Relaxed structures from a DFT study of an O vacancy near the interface of SiO2 on Si(001)

They can include metastable forms and reference structures, such as a clean host or a free molecule. Learned potentials proposed many of the starting structures, and made any amorphous part.

A periodic cell (H6O85Si166, charge +1, net moment 1 μB), relaxed in r2SCAN:
257
Lattice="12.1738 0 0 0 12.1738 0 -0.3008 0.1299 29.8115" pbc="T T T"
O 5.974 6.066 0.096
O 3.816 1.415 0.197
O 10.389 10.206 0.318
Si 2.466 8.954 0.391
Si 2.269 0.948 0.521
Si 4.485 5.552 0.622
Si 11.712 7.715 0.589
Si 7.06 10.564 0.571
Si 5.301 1.931 0.679
Si 11.921 3.973 0.723
Si 7.459 6.626 0.655
O 9.751 0.426 0.755
Si 9.569 3.368 0.885
Si 2.324 10.999 1.67
Si 3.516 7.343 1.82
Si 10.859 9.53 1.773
Si 6.1 0.073 1.901
Si 1.116 2.466 1.927
Si 7.178 8.607 1.896
Si 12.094 5.928 1.988
Si 9.636 1.393 2.084
Si 4.826 3.742 2.066
Si 8.41 5.008 2.054
Si 0.482 10.434 3.099
Si 4.167 11.571 3.134
Si 5.322 8.015 3.225
Si 9.038 9.13 3.249
Si 2.92 3.149 3.302
Si 1.764 6.659 3.253
Si 7.816 0.687 3.373
Si 11.552 1.763 3.363
Si 6.642 4.294 3.408
Si 10.249 5.581 3.389
Si 1.107 8.577 4.515
Si 3.544 1.228 4.556
Si 5.984 6.189 4.639
Si 4.749 9.813 4.616
Si 8.444 10.972 4.634
Si 10.866 3.665 4.651
Si 2.357 4.924 4.714
Si 9.649 7.392 4.723
Si 12.113 12.12 4.681
Si 7.216 2.472 4.756
Si 2.917 9.175 5.95
Si 1.764 0.615 5.992
Si 5.339 1.839 6
Si 0.507 4.299 6.019
Si 4.194 5.536 6.031
Si 7.804 6.762 6.032
Si 11.515 7.991 5.998
Si 6.598 10.38 5.986
Si 10.257 11.567 6.019
Si 9.063 3.077 6.055
Si 9.667 1.236 7.383
Si 1.135 2.457 7.354
Si 4.777 3.68 7.369
Si 8.429 4.918 7.386
Si 12.087 6.14 7.363
Si 3.553 7.367 7.363
Si 7.2 8.574 7.397
Si 10.876 9.772 7.405
Si 2.35 10.978 7.368
Si 5.987 12.202 7.366
Si 7.82 0.646 8.723
Si 11.489 1.862 8.733
Si 2.954 3.078 8.725
Si 6.603 4.284 8.739
Si 10.266 5.528 8.733
Si 1.741 6.727 8.729
Si 0.525 10.402 8.749
Si 4.167 11.582 8.733
Si 5.381 7.949 8.752
Si 9.039 9.156 8.76
Si -0.078 0.06 10.112
Si 3.559 1.251 10.088
Si 7.231 2.469 10.103
Si 10.892 3.699 10.097
Si 2.365 4.9 10.098
Si 5.982 6.101 10.119
Si 9.632 7.312 10.122
Si 1.117 8.55 10.081
Si 4.778 9.774 10.108
Si 8.432 11.006 10.094
Si 5.391 1.854 11.44
Si 2.941 9.137 11.44
Si 1.741 0.664 11.48
Si 9.061 3.107 11.46
Si 0.565 4.278 11.466
Si 4.167 5.496 11.509
Si 7.813 6.683 11.501
Si 11.474 7.929 11.453
Si 6.603 10.405 11.456
Si 10.253 11.633 11.454
Si 5.995 0.058 12.827
Si 9.677 1.303 12.823
Si 4.804 3.644 12.849
Si -0.036 6.104 12.806
Si 7.182 8.553 12.779
Si 10.83 9.772 12.763
Si 2.327 10.962 12.769
Si 1.183 2.486 12.893
Si 8.444 4.867 12.915
Si 3.53 7.344 12.85
Si 8.985 9.203 14.119
Si 0.492 10.325 14.101
Si 4.136 11.557 14.132
Si 7.826 0.755 14.167
Si 11.493 1.903 14.217
Si 10.359 5.506 14.194
Si 5.374 7.978 14.171
Si 3.05 3.013 14.29
Si 6.581 4.228 14.283
Si 1.735 6.689 14.259
Si 9.715 7.403 15.427
Si 8.365 11.068 15.439
Si -0.103 12.156 15.432
Si 5.981 6.165 15.497
Si 4.772 9.786 15.548
Si 3.59 1.103 15.635
Si 2.507 4.886 15.617
Si 1.045 8.539 15.563
Si 10.931 3.708 15.653
Si 7.149 2.398 15.762
Si 7.949 6.597 16.676
Si 10.275 11.433 16.736
Si 1.775 0.111 16.824
Si 2.828 9.353 16.83
Si 6.435 10.934 16.788
Si 8.897 3.556 16.908
Si 11.239 8.449 16.905
Si 5.531 1.056 17.018
Si 0.694 4.309 16.963
Si 4.313 5.575 17.03
O 8.312 5.074 17.151
O 10.733 9.95 17.263
O 2.32 10.822 17.325
O 0.401 5.774 17.611
H 4.804 4.346 17.725
H 10.027 0.14 17.908
O 7.852 7.635 17.928
O 1.279 0.77 18.225
O 1.054 3.351 18.239
O 3.073 8.424 18.169
O 6.887 10.167 18.178
O 9.241 3.087 18.438
O 11.313 7.814 18.405
Si 4.149 7.304 18.671
Si 7.032 8.69 18.837
Si 11.719 6.326 18.867
O 10.407 5.417 19.045
O 5.54 8.084 18.978
Si 1.589 2.086 19.099
Si 4.617 1.337 19.24
O 3.203 2.183 19.3
Si 9.675 4.104 19.637
O 4.33 12.007 19.817
O 3.713 6.711 20.138
O 5.678 2.092 20.208
O 0.459 6.345 20.178
O 7.839 8.847 20.222
O 8.386 4.608 20.44
O 0.774 1.947 20.492
O 10.73 3.338 20.552
H 2.123 11.018 20.596
O 6.066 5.728 20.806
H 2.416 7.987 21.134
Si 3.459 11.379 21.064
O 8.053 1.491 21.217
O 10.605 0.827 21.323
Si 11.541 2.159 21.272
O 8.702 11.151 21.251
Si 4.69 6.341 21.402
Si 7.263 4.923 21.534
Si 6.573 2.028 21.56
Si 8.109 9.686 21.583
Si 0.552 6.932 21.679
O 4.192 10.07 21.669
Si 9.111 0.424 21.824
O 1.744 8.009 21.823
O 11.327 7.649 22.037
O 6.697 3.531 22.144
O 3.362 0.33 22.226
O 5.032 7.679 22.228
O 3.984 5.213 22.314
O 6.7 9.786 22.35
O 9.175 8.98 22.549
Si 5.206 9.241 22.604
O 5.874 1.064 22.665
O 0.752 5.655 22.653
O 11.817 2.654 22.788
O 7.802 5.845 22.754
Si 4.348 1.12 23.229
O 3.899 2.664 23.186
O 9.949 4.501 23.231
Si 10.404 8.207 23.225
O 8.987 0.482 23.452
Si 3.865 4.215 23.584
Si 11.002 3.481 23.917
Si 8.966 5.624 23.857
O 9.789 6.988 24.108
Si 1.067 5.292 24.188
O 11.3 9.129 24.22
O 4.941 9.435 24.199
O 2.44 4.47 24.289
O 11.327 0.209 24.466
O 4.277 0.437 24.702
Si 9.883 0.887 24.738
O 5.036 4.516 24.671
O 10.123 2.484 24.839
O -0.109 4.34 24.784
O 1.175 6.661 25.025
O 1.735 11.97 24.964
O 4.826 7.059 25.131
O 8.369 5.108 25.256
Si 5.437 8.52 25.447
O 7.067 8.555 25.575
Si 0.258 12.129 25.601
Si 11.206 9.358 25.828
Si 3.115 12.266 25.772
Si 4.947 5.622 25.851
O 9.618 9.409 26.113
O 9.302 0.381 26.16
O -0.209 10.725 26.306
Si 1.14 7.367 26.473
O 2.28 8.517 26.507
O 0.337 1.298 26.552
O 11.883 8.117 26.635
Si 8.095 9.259 26.616
O 2.931 1.392 26.734
Si 7.731 5.043 26.726
O 3.674 5.258 26.759
O 6.276 5.74 26.755
O 3.329 11.006 26.756
O 4.839 8.973 26.887
O 7.555 10.756 26.915
O 7.411 3.51 27.116
Si 3.342 9.474 27.258
Si 1.57 1.925 27.44
Si 8.432 12.03 27.431
O 1.752 3.545 27.605
O 1.388 6.204 27.595
Si 2.478 5.001 27.799
O 8.723 5.808 27.765
O 7.397 1.026 27.87
O 8.163 8.412 27.989
Si 7.309 2.545 28.399
Si 8.737 7.106 28.764
O 3.039 9.373 28.849
O 1.267 1.214 28.871
H -0.158 4.334 29.123
O 5.909 2.615 29.234
H 5.901 10.467 29.19
O 8.567 2.989 29.302
O 3.159 5.142 29.269
O 10.271 7.397 29.282
Si 8.969 11.444 29.691
O 0.672 8.467 29.793

A periodic cell (H6O85Si166, charge +2), relaxed in r2SCAN:
257
Lattice="12.1738 0 0 0 12.1738 0 -0.3008 0.1299 29.8115" pbc="T T T"
O 5.972 6.064 0.099
O 3.816 1.417 0.206
O 10.388 10.2 0.316
Si 2.466 8.951 0.382
Si 2.268 0.951 0.514
Si 4.482 5.552 0.612
Si 7.459 6.628 0.648
Si 11.71 7.711 0.583
Si 7.062 10.567 0.562
Si 5.304 1.933 0.674
Si 11.919 3.972 0.719
O 9.761 0.42 0.757
Si 9.564 3.366 0.882
Si 2.324 10.999 1.675
Si 3.516 7.343 1.825
Si 10.856 9.529 1.771
Si 6.101 0.07 1.901
Si 1.113 2.468 1.929
Si 7.176 8.61 1.892
Si 12.093 5.925 1.993
Si 9.636 1.389 2.082
Si 4.824 3.744 2.069
Si 8.408 5.007 2.052
Si 0.481 10.431 3.094
Si 4.168 11.571 3.13
Si 5.323 8.015 3.222
Si 9.036 9.127 3.245
Si 2.919 3.148 3.299
Si 1.763 6.659 3.251
Si 7.815 0.684 3.371
Si 11.55 1.765 3.363
Si 6.641 4.295 3.407
Si 10.246 5.58 3.388
Si 1.108 8.579 4.52
Si 3.547 1.227 4.559
Si 5.981 6.189 4.642
Si 4.75 9.813 4.618
Si 8.445 10.971 4.636
Si 10.865 3.665 4.656
Si 2.353 4.922 4.717
Si 9.646 7.392 4.724
Si 12.113 12.12 4.681
Si 7.217 2.47 4.756
Si 1.764 0.614 5.991
Si 5.34 1.841 6.001
Si 0.505 4.299 6.021
Si 4.192 5.534 6.031
Si 7.803 6.76 6.033
Si 11.513 7.99 5.997
Si 2.919 9.176 5.95
Si 6.598 10.379 5.985
Si 10.257 11.567 6.019
Si 9.062 3.076 6.056
Si 9.666 1.235 7.386
Si 1.135 2.455 7.357
Si 4.776 3.678 7.373
Si 8.427 4.917 7.389
Si 12.085 6.141 7.367
Si 3.552 7.366 7.365
Si 7.199 8.574 7.399
Si 10.877 9.772 7.406
Si 2.351 10.979 7.371
Si 5.988 12.203 7.368
Si 7.819 0.646 8.724
Si 11.487 1.862 8.735
Si 2.954 3.075 8.726
Si 6.603 4.283 8.741
Si 10.266 5.526 8.735
Si 1.742 6.726 8.729
Si 0.524 10.403 8.749
Si 4.166 11.584 8.734
Si 5.381 7.947 8.753
Si 9.038 9.157 8.759
Si -0.077 0.06 10.113
Si 3.56 1.25 10.092
Si 7.231 2.469 10.106
Si 10.892 3.698 10.099
Si 2.364 4.898 10.097
Si 5.982 6.1 10.12
Si 9.63 7.313 10.12
Si 1.118 8.55 10.079
Si 4.778 9.774 10.108
Si 8.433 11.007 10.094
Si 5.391 1.855 11.442
Si 2.939 9.137 11.441
Si 1.739 0.664 11.481
Si 9.062 3.106 11.461
Si 0.567 4.275 11.467
Si 4.169 5.492 11.509
Si 7.814 6.683 11.502
Si 11.474 7.928 11.451
Si 6.601 10.406 11.457
Si 10.251 11.636 11.453
Si 5.995 0.059 12.829
Si 9.677 1.303 12.825
Si -0.036 6.104 12.801
Si 3.531 7.341 12.845
Si 7.18 8.554 12.775
Si 10.83 9.773 12.756
Si 2.327 10.963 12.769
Si 1.185 2.485 12.896
Si 4.803 3.643 12.851
Si 8.443 4.865 12.913
Si 8.984 9.206 14.119
Si 0.487 10.327 14.104
Si 4.133 11.558 14.134
Si 7.825 0.756 14.169
Si 11.493 1.905 14.217
Si 10.363 5.503 14.196
Si 5.374 7.978 14.174
Si 3.051 3.012 14.293
Si 6.585 4.226 14.285
Si 1.737 6.685 14.261
Si 9.716 7.404 15.416
Si 8.362 11.067 15.438
Si -0.106 12.158 15.434
Si 5.981 6.161 15.494
Si 4.77 9.787 15.544
Si 3.592 1.103 15.638
Si 2.511 4.885 15.618
Si 1.042 8.536 15.555
Si 10.935 3.708 15.655
Si 7.149 2.397 15.766
Si 7.952 6.598 16.681
Si 10.271 11.436 16.74
Si 1.773 0.113 16.827
Si 2.824 9.351 16.835
Si 6.432 10.938 16.793
Si 8.899 3.555 16.912
Si 11.235 8.449 16.912
Si 5.53 1.058 17.025
Si 0.697 4.312 16.97
Si 4.319 5.574 17.036
O 8.314 5.075 17.141
O 10.734 9.951 17.256
O 2.315 10.821 17.32
O 0.403 5.78 17.608
H 4.807 4.339 17.72
H 10.022 0.139 17.914
O 7.853 7.64 17.924
O 1.276 0.774 18.224
O 1.056 3.353 18.241
O 3.072 8.419 18.165
O 6.888 10.168 18.176
O 9.241 3.087 18.439
O 11.307 7.812 18.405
Si 4.151 7.303 18.678
Si 7.034 8.693 18.84
Si 11.72 6.324 18.871
O 10.41 5.412 19.037
O 5.541 8.087 18.971
Si 1.589 2.087 19.104
Si 4.615 1.336 19.25
O 3.204 2.185 19.297
Si 9.677 4.103 19.641
O 4.323 12.003 19.814
O 3.713 6.712 20.14
O 5.679 2.089 20.211
O 0.462 6.349 20.178
O 7.843 8.849 20.22
O 8.386 4.612 20.436
O 0.776 1.946 20.495
O 10.734 3.337 20.55
H 2.119 11.019 20.602
O 6.066 5.728 20.803
H 2.419 8.002 21.147
Si 3.457 11.375 21.067
O 8.057 1.494 21.214
O 8.7 11.153 21.249
O 10.607 0.826 21.322
Si 11.542 2.158 21.276
Si 4.691 6.337 21.406
Si 7.264 4.925 21.533
Si 6.577 2.028 21.563
Si 8.11 9.688 21.585
Si 0.554 6.936 21.682
O 4.19 10.062 21.663
Si 9.112 0.425 21.822
O 1.739 8.019 21.827
O 11.324 7.646 22.035
O 6.7 3.533 22.143
O 3.371 0.326 22.229
O 5.031 7.675 22.231
O 3.984 5.208 22.313
O 6.698 9.785 22.346
O 9.176 8.982 22.549
Si 5.205 9.238 22.602
O 5.88 1.064 22.669
O 0.757 5.658 22.652
O 7.804 5.848 22.75
O 11.818 2.655 22.789
Si 4.354 1.118 23.232
O 3.902 2.661 23.187
O 9.95 4.503 23.229
Si 10.404 8.208 23.224
O 8.986 0.484 23.45
Si 3.866 4.211 23.585
Si 11.002 3.484 23.917
Si 8.967 5.626 23.854
O 9.789 6.991 24.109
Si 1.07 5.292 24.187
O 11.302 9.13 24.218
O 4.941 9.435 24.198
O 2.441 4.468 24.291
O 11.325 0.21 24.465
O 4.281 0.436 24.706
Si 9.883 0.89 24.734
O 5.036 4.516 24.672
O 10.124 2.487 24.84
O -0.109 4.344 24.784
O 1.18 6.661 25.026
O 1.736 11.973 24.964
O 4.825 7.059 25.135
O 8.367 5.109 25.252
Si 5.437 8.521 25.445
O 7.067 8.553 25.575
Si 0.258 12.129 25.598
Si 4.947 5.622 25.85
Si 11.208 9.359 25.825
Si 3.116 12.269 25.772
O 9.62 9.412 26.112
O 9.298 0.386 26.158
O -0.208 10.726 26.305
Si 1.139 7.369 26.471
O 2.278 8.521 26.509
O 0.334 1.298 26.552
O 11.882 8.118 26.635
Si 8.097 9.258 26.611
O 2.93 1.396 26.734
Si 7.731 5.04 26.72
O 3.675 5.258 26.762
O 6.275 5.736 26.758
O 3.326 11.012 26.763
O 4.839 8.977 26.886
O 7.555 10.753 26.919
O 7.414 3.505 27.112
Si 3.343 9.477 27.253
Si 1.567 1.928 27.432
Si 8.431 12.03 27.423
O 1.746 3.547 27.606
O 1.387 6.209 27.598
Si 2.474 5.003 27.794
O 8.723 5.801 27.764
O 7.394 1.019 27.878
O 8.166 8.411 27.987
Si 7.309 2.542 28.393
Si 8.737 7.102 28.754
O 3.042 9.373 28.849
O 1.267 1.221 28.87
H -0.155 4.334 29.121
O 5.909 2.617 29.233
H 5.896 10.469 29.187
O 8.565 2.985 29.303
O 3.153 5.142 29.27
O 10.27 7.389 29.284
Si 8.976 11.445 29.682
O 0.671 8.464 29.799

A periodic cell (H6O85Si166), relaxed in r2SCAN:
257
Lattice="12.1738 0 0 0 12.1738 0 -0.3008 0.1299 29.8115" pbc="T T T"
Si 9.123 11.525 0.011
O 3.821 1.416 0.146
O 5.976 6.049 0.09
Si 2.448 8.979 0.407
Si 2.278 0.969 0.529
O 10.398 10.595 0.508
Si 4.486 5.549 0.634
Si 11.665 7.81 0.579
Si 6.99 10.523 0.563
Si 5.29 1.924 0.685
Si 7.468 6.58 0.661
Si 9.534 3.237 0.816
Si 11.9 3.937 0.769
Si 9.347 1.083 1.669
Si 2.29 11.014 1.677
Si 3.506 7.344 1.806
Si 10.853 9.647 1.8
Si 6.011 0.025 1.891
Si 1.225 2.521 1.947
Si 12.056 5.969 1.944
Si 7.19 8.572 1.895
Si 8.431 4.926 2.025
Si 4.854 3.74 2.067
O 10.83 0.784 2.321
Si 1.75 6.644 3.234
Si 5.32 8.001 3.221
Si 9.046 9.118 3.248
Si 0.496 10.425 3.154
Si 4.117 11.554 3.151
Si 7.747 0.637 3.319
Si 2.988 3.168 3.344
Si 11.758 1.68 3.368
Si 6.664 4.282 3.406
Si 10.245 5.549 3.365
Si 1.125 8.55 4.516
Si 3.558 1.22 4.574
Si 10.869 3.591 4.571
Si 5.994 6.178 4.628
Si 4.753 9.799 4.613
Si 8.45 10.967 4.612
Si 7.227 2.439 4.72
Si 2.363 4.933 4.714
Si 9.656 7.363 4.703
Si 0.026 12.091 4.778
Si 5.366 1.823 5.997
Si 9.078 3.045 6.019
Si 0.502 4.254 5.98
Si 4.205 5.534 6.031
Si 7.812 6.751 6.025
Si 11.52 7.966 5.988
Si 2.933 9.15 5.958
Si 6.611 10.374 5.981
Si 10.267 11.563 6.013
Si 1.83 0.605 6.066
Si 12.091 6.103 7.337
Si 9.676 1.225 7.377
Si 1.148 2.456 7.367
Si 4.79 3.669 7.357
Si 8.442 4.892 7.357
Si 3.57 7.353 7.372
Si 7.212 8.564 7.388
Si 10.88 9.754 7.39
Si 2.384 10.944 7.397
Si 6 12.187 7.368
Si 7.834 0.635 8.723
Si 11.496 1.85 8.733
Si 2.97 3.077 8.727
Si 6.617 4.271 8.726
Si 10.271 5.508 8.718
Si 1.743 6.705 8.715
Si 0.531 10.384 8.745
Si 5.397 7.941 8.756
Si 9.049 9.143 8.756
Si 4.195 11.562 8.753
Si -0.071 0.046 10.109
Si 3.569 1.242 10.085
Si 7.24 2.46 10.098
Si 10.899 3.688 10.093
Si 2.378 4.895 10.1
Si 5.999 6.088 10.114
Si 9.643 7.295 10.114
Si 1.121 8.53 10.074
Si 4.798 9.757 10.123
Si 8.443 10.993 10.094
Si 5.399 1.848 11.439
Si 2.948 9.124 11.434
Si 1.751 0.654 11.476
Si 9.067 3.1 11.459
Si 0.571 4.271 11.463
Si 4.178 5.494 11.508
Si 7.824 6.673 11.497
Si 11.481 7.915 11.45
Si 6.622 10.393 11.464
Si 10.264 11.621 11.454
Si 9.684 1.295 12.821
Si 4.812 3.639 12.848
Si -0.029 6.094 12.81
Si 7.197 8.542 12.786
Si 10.837 9.759 12.767
Si 2.334 10.951 12.765
Si 6.002 12.225 12.826
Si 1.19 2.478 12.89
Si 8.453 4.86 12.916
Si 3.538 7.339 12.855
Si 8.995 9.192 14.123
Si 0.504 10.318 14.097
Si 4.144 11.552 14.129
Si 7.833 0.749 14.167
Si 11.5 1.897 14.217
Si 10.362 5.503 14.193
Si 5.382 7.974 14.169
Si 3.054 3.011 14.288
Si 6.585 4.226 14.283
Si 1.741 6.686 14.258
Si 9.721 7.396 15.441
Si 8.373 11.063 15.441
Si -0.095 12.149 15.431
Si 5.989 6.163 15.504
Si 3.593 1.101 15.632
Si 2.508 4.882 15.621
Si 1.053 8.536 15.57
Si 4.78 9.784 15.55
Si 10.936 3.704 15.652
Si 7.156 2.395 15.76
Si 7.953 6.591 16.679
Si 10.284 11.426 16.732
Si 1.78 0.11 16.824
Si 2.836 9.356 16.821
Si 6.442 10.931 16.785
Si 8.902 3.552 16.904
Si 11.248 8.445 16.9
Si 5.534 1.055 17.016
Si 0.694 4.305 16.964
Si 4.314 5.577 17.029
O 8.317 5.067 17.163
O 10.739 9.944 17.268
O 2.329 10.824 17.328
O 0.407 5.766 17.627
H 4.805 4.356 17.739
H 10.039 0.136 17.903
O 7.854 7.625 17.941
O 1.285 0.765 18.232
O 1.047 3.346 18.245
O 3.079 8.433 18.169
O 6.892 10.164 18.179
O 9.251 3.079 18.436
O 11.318 7.813 18.407
Si 4.152 7.311 18.665
Si 7.037 8.689 18.837
Si 11.718 6.327 18.871
O 5.544 8.086 18.99
Si 1.583 2.084 19.103
O 10.407 5.417 19.057
Si 4.618 1.349 19.238
O 3.198 2.187 19.315
Si 9.669 4.102 19.633
O 4.332 12.02 19.825
O 3.703 6.727 20.136
O 5.677 2.101 20.215
O 0.444 6.352 20.194
O 7.843 8.858 20.226
O 8.367 4.604 20.422
O 0.759 1.947 20.496
O 10.709 3.337 20.569
H 2.108 11.059 20.597
O 6.053 5.744 20.805
H 2.41 7.985 21.119
Si 3.447 11.404 21.064
O 8.048 1.507 21.25
Si 11.532 2.166 21.287
O 8.693 11.166 21.276
O 10.596 0.835 21.365
Si 4.678 6.36 21.4
Si 7.255 4.938 21.521
Si 6.563 2.046 21.571
Si 8.097 9.698 21.587
Si 0.541 6.957 21.685
O 4.166 10.086 21.666
O 1.749 8.019 21.817
Si 9.099 0.436 21.86
O 11.328 7.702 22.041
O 6.687 3.554 22.148
O 3.355 0.354 22.231
O 5.018 7.697 22.23
O 3.967 5.233 22.311
O 6.679 9.804 22.339
O 9.153 8.992 22.566
Si 5.185 9.262 22.598
O 5.862 1.089 22.682
O 0.72 5.69 22.675
O 7.812 5.871 22.723
O 11.816 2.671 22.799
Si 4.335 1.144 23.239
O 3.892 2.691 23.203
O 9.939 4.508 23.233
Si 10.394 8.233 23.233
O 8.964 0.489 23.491
Si 3.851 4.245 23.589
Si 8.959 5.642 23.842
Si 10.991 3.493 23.926
O 9.795 6.997 24.102
Si 1.047 5.316 24.204
O 11.274 9.156 24.241
O 4.921 9.479 24.19
O 2.422 4.495 24.288
O 11.302 0.223 24.492
O 4.254 0.46 24.711
O 5.017 4.571 24.673
Si 9.862 0.903 24.776
O 10.108 2.502 24.85
O -0.126 4.357 24.797
O 1.711 11.993 24.974
O 1.16 6.677 25.05
O 4.779 7.117 25.116
O 8.331 5.14 25.23
Si 5.412 8.57 25.444
O 7.042 8.622 25.574
Si 0.238 12.148 25.624
Si 3.092 0.119 25.782
Si 4.916 5.686 25.845
Si 11.184 9.376 25.851
O 9.598 9.421 26.145
O 9.303 0.416 26.216
O -0.225 10.742 26.327
Si 1.125 7.388 26.497
O 2.26 8.542 26.52
O 0.318 1.319 26.569
O 11.865 8.133 26.65
Si 8.068 9.299 26.639
O 2.909 1.419 26.74
Si 7.687 5.109 26.699
O 6.255 5.854 26.728
O 3.655 5.302 26.759
O 3.301 11.034 26.767
O 4.817 9.014 26.887
O 7.557 10.802 26.947
O 7.279 3.587 27.059
Si 3.32 9.502 27.273
Si 1.552 1.949 27.457
Si 8.385 12.102 27.478
O 1.737 3.571 27.6
O 1.377 6.228 27.62
O 8.705 5.853 27.725
O 7.31 1.098 27.794
Si 2.469 5.023 27.812
O 8.096 8.434 27.998
Si 7.254 2.615 28.34
Si 8.707 7.132 28.757
O 1.246 1.243 28.887
O 3.025 9.4 28.86
O 8.575 3.097 29.137
H -0.213 4.225 29.147
H 5.848 10.401 29.175
O 5.918 2.653 29.267
O 3.163 5.135 29.273
O 10.236 7.483 29.255
O 0.649 8.512 29.785
